Relaxed crystal structures

DyTaO4 (C2/c), relaxed in HSE06:
{"group": "C2/c", "cell": {"a": 6.967, "b": 10.95, "c": 5.05, "beta": 130.49}, "sites": [["Dy", "4e", 0, 0.132, 0.25], ["Ta", "4e", 0, 0.6007, 0.25], ["O", "8f", 0.1564, 0.2909, 0.6595], ["O", "8f", 0.2418, 0.4687, 0.2131]]}

LuHfTaO6 (C2/c), relaxed in HSE06:
{"group": "C2/c", "cell": {"a": 6.94, "b": 32.205, "c": 5.054, "beta": 131.94}, "sites": [["Hf", "4e", 0, 0.0423, 0.25], ["Hf", "4e", 0.5, 0.0354, 0.25], ["Ta", "4e", 0, 0.2006, 0.25], ["Ta", "4e", 0, 0.1302, 0.75], ["Lu", "4e", 0.5, 0.2101, 0.25], ["Lu", "4e", 0.5, 0.1211, 0.75], ["O", "8f", 0.7567, 0.9894, 0.2583], ["O", "8f", 0.6935, 0.0697, 0.1644], ["O", "8f", 0.241, 0.1554, 0.2117], ["O", "8f", 0.2478, 0.1758, 0.7166], ["O", "8f", 0.1772, 0.0933, 0.6935], ["O", "8f", 0.1613, 0.2367, 0.1624]]}

LuHfTaO6 (P-1), relaxed in HSE06:
{"group": "P-1", "cell": {"a": 5.168, "b": 16.374, "c": 5.082, "alpha": 97.78, "beta": 84.82, "gamma": 98.02}, "sites": [["Lu", "2i", 0.1443, 0.2408, 0.8931], ["Lu", "2i", 0.2178, 0.4205, 0.4682], ["Hf", "2i", 0.0238, 0.0772, 0.2872], ["Hf", "2i", 0.5354, 0.0768, 0.7789], ["Ta", "2i", 0.71, 0.4002, 0.9601], ["Ta", "2i", 0.6571, 0.2624, 0.4062], ["O", "2i", 0.8995, 0.4735, 0.741], ["O", "2i", 0.7509, 0.0218, 0.026], ["O", "2i", 0.3071, 0.1392, 0.0635], ["O", "2i", 0.8427, 0.1872, 0.1839], ["O", "2i", 0.2693, 0.0211, 0.4988], ["O", "2i", 0.9131, 0.3118, 0.6536], ["O", "2i", 0.9379, 0.3517, 0.1629], ["O", "2i", 0.4441, 0.3519, 0.7167], ["O", "2i", 0.4385, 0.3096, 0.1944], ["O", "2i", 0.8953, 0.1355, 0.6441], ["O", "2i", 0.4398, 0.1868, 0.5977], ["O", "2i", 0.5789, 0.473, 0.2382]]}

LuHfTaO6 (Cc), relaxed in HSE06:
{"group": "Cc", "cell": {"a": 6.889, "b": 32.047, "c": 5.06, "beta": 131.45}, "sites": [["Lu", "4a", -0.0004, 0.0449, 0.249], ["Ta", "4a", 0.4994, 0.0344, 0.249], ["Lu", "4a", 0.5, 0.1243, 0.75], ["Ta", "4a", -0.0001, 0.1358, 0.7498], ["Hf", "4a", 0.0022, 0.2081, 0.2512], ["Hf", "4a", 0.5, 0.2077, 0.248], ["O", "4a", 0.7453, 0.9895, 0.2172], ["O", "4a", 0.2536, 0.9896, 0.2807], ["O", "4a", 0.6572, 0.0712, 0.1574], ["O", "4a", 0.3414, 0.0714, 0.3392], ["O", "4a", 0.155, 0.0984, 0.6545], ["O", "4a", 0.8437, 0.0984, 0.8427], ["O", "4a", 0.2458, 0.1596, 0.227], ["O", "4a", 0.7526, 0.1593, 0.2719], ["O", "4a", 0.2517, 0.1791, 0.7545], ["O", "4a", 0.7564, 0.1795, 0.7616], ["O", "4a", 0.3231, 0.2382, 0.395], ["O", "4a", 0.3212, 0.2612, 0.8912]]}

Hf4Ta2O13 (P1), relaxed in HSE06:
{"group": "P1", "cell": {"a": 15.768, "b": 4.922, "c": 5.252, "alpha": 90.21, "beta": 81.57, "gamma": 80.67}, "sites": [["Ta", "1a", 0, 0, 0], ["Hf", "1a", 0.0015, 0.5374, 0.495], ["Ta", "1a", 0.1824, 0.9493, 0.2728], ["Hf", "1a", 0.1822, 0.4116, 0.7782], ["Hf", "1a", 0.8334, 0.6146, 0.9952], ["Hf", "1a", 0.8341, 0.0867, 0.4949], ["Hf", "1a", 0.3496, 0.8612, 0.7776], ["Hf", "1a", 0.3489, 0.3341, 0.2771], ["Ta", "1a", 0.6701, 0.6988, 0.6465], ["Hf", "1a", 0.6719, 0.1738, 0.1426], ["Ta", "1a", 0.5132, 0.7762, 0.1256], ["Hf", "1a", 0.5109, 0.2541, 0.6312], ["O", "1a", 0.0778, 0.7771, 0.2645], ["O", "1a", 0.0713, 0.7027, 0.7767], ["O", "1a", 0.9514, 0.3328, 0.8404], ["O", "1a", 0.9508, 0.2276, 0.3343], ["O", "1a", 0.1054, 0.171, 0.0065], ["O", "1a", 0.1122, 0.2468, 0.4966], ["O", "1a", 0.9166, 0.8477, 0.7303], ["O", "1a", 0.9209, 0.7678, 0.2166], ["O", "1a", 0.2341, 0.7194, 0.9402], ["O", "1a", 0.2308, 0.6174, 0.4314], ["O", "1a", 0.795, 0.4646, 0.6644], ["O", "1a", 0.798, 0.2727, 0.1607], ["O", "1a", 0.2618, 0.1802, 0.0567], ["O", "1a", 0.267, 0.1008, 0.5436], ["O", "1a", 0.7505, 0.9403, 0.8234], ["O", "1a", 0.7519, 0.8355, 0.3373], ["O", "1a", 0.3902, 0.6712, 0.1086], ["O", "1a", 0.3839, 0.485, 0.6105], ["O", "1a", 0.6556, 0.5645, 0], ["O", "1a", 0.6572, 0.3507, 0.5114], ["O", "1a", 0.4301, 0.1074, 0.9486], ["O", "1a", 0.4337, 1.0025, 0.4318], ["O", "1a", 0.5907, 0.0285, 0.8878], ["O", "1a", 0.5925, 0.9168, 0.3877], ["O", "1a", 0.5262, 0.6318, 0.7701], ["O", "1a", 0.5279, 0.4178, 0.2643]]}

Hf4Ta2O13 (P-1), relaxed in HSE06:
{"group": "P-1", "cell": {"a": 15.775, "b": 4.915, "c": 5.255, "alpha": 90.42, "beta": 81.65, "gamma": 80.99}, "sites": [["Ta", "2i", 0.0911, 0.9757, 0.1369], ["Hf", "2i", 0.0902, 0.4378, 0.6417], ["Hf", "2i", 0.2569, 0.8891, 0.6414], ["Hf", "2i", 0.2579, 0.3614, 0.143], ["Ta", "2i", 0.4193, 0.8046, 0.9907], ["Hf", "2i", 0.4206, 0.2789, 0.4944], ["O", "2i", 0.0139, 0.1975, 0.8714], ["O", "2i", 0.0202, 0.2722, 0.3605], ["O", "2i", 0.1413, 0.748, 0.8035], ["O", "2i", 0.1394, 0.6439, 0.2949], ["O", "2i", 0.1704, 0.2081, 0.9207], ["O", "2i", 0.1749, 0.128, 0.4067], ["O", "2i", 0.2965, 0.7012, 0.9731], ["O", "2i", 0.2922, 0.511, 0.4777], ["O", "2i", 0.3391, 0.1327, 0.8126], ["O", "2i", 0.3412, 0.0278, 0.2996], ["O", "2i", 0.436, 0.6547, 0.636], ["O", "2i", 0.4325, 0.4468, 0.1307], ["O", "2i", 0.5, 0.0552, 0.7669]]}

Hf4Ta2O13 (P-1), relaxed in r2SCAN:
{"group": "P-1", "cell": {"a": 15.843, "b": 4.9, "c": 5.27, "alpha": 90.04, "beta": 81.45, "gamma": 83.15}, "sites": [["Ta", "2i", 0.0896, 0.9823, 0.1426], ["Hf", "2i", 0.0895, 0.4515, 0.6455], ["Ta", "2i", 0.2519, 0.918, 0.6546], ["Hf", "2i", 0.2616, 0.3829, 0.1572], ["Hf", "2i", 0.4121, 0.8291, 1.0033], ["Hf", "2i", 0.4261, 0.2798, 0.4932], ["O", "2i", 0.0129, 0.2072, 0.8779], ["O", "2i", 0.0203, 0.27, 0.3664], ["O", "2i", 0.1364, 0.78, 0.7976], ["O", "2i", 0.1363, 0.6529, 0.2931], ["O", "2i", 0.1711, 0.2273, 0.9292], ["O", "2i", 0.174, 0.1428, 0.4244], ["O", "2i", 0.2823, 0.7347, 0.9712], ["O", "2i", 0.2781, 0.5657, 0.5014], ["O", "2i", 0.3344, 0.1528, 0.8112], ["O", "2i", 0.3318, 0.0452, 0.3407], ["O", "2i", 0.4402, 0.6399, 0.6505], ["O", "2i", 0.4074, 0.449, 0.1462], ["O", "2i", 0.5024, 0.0588, 0.7565]]}
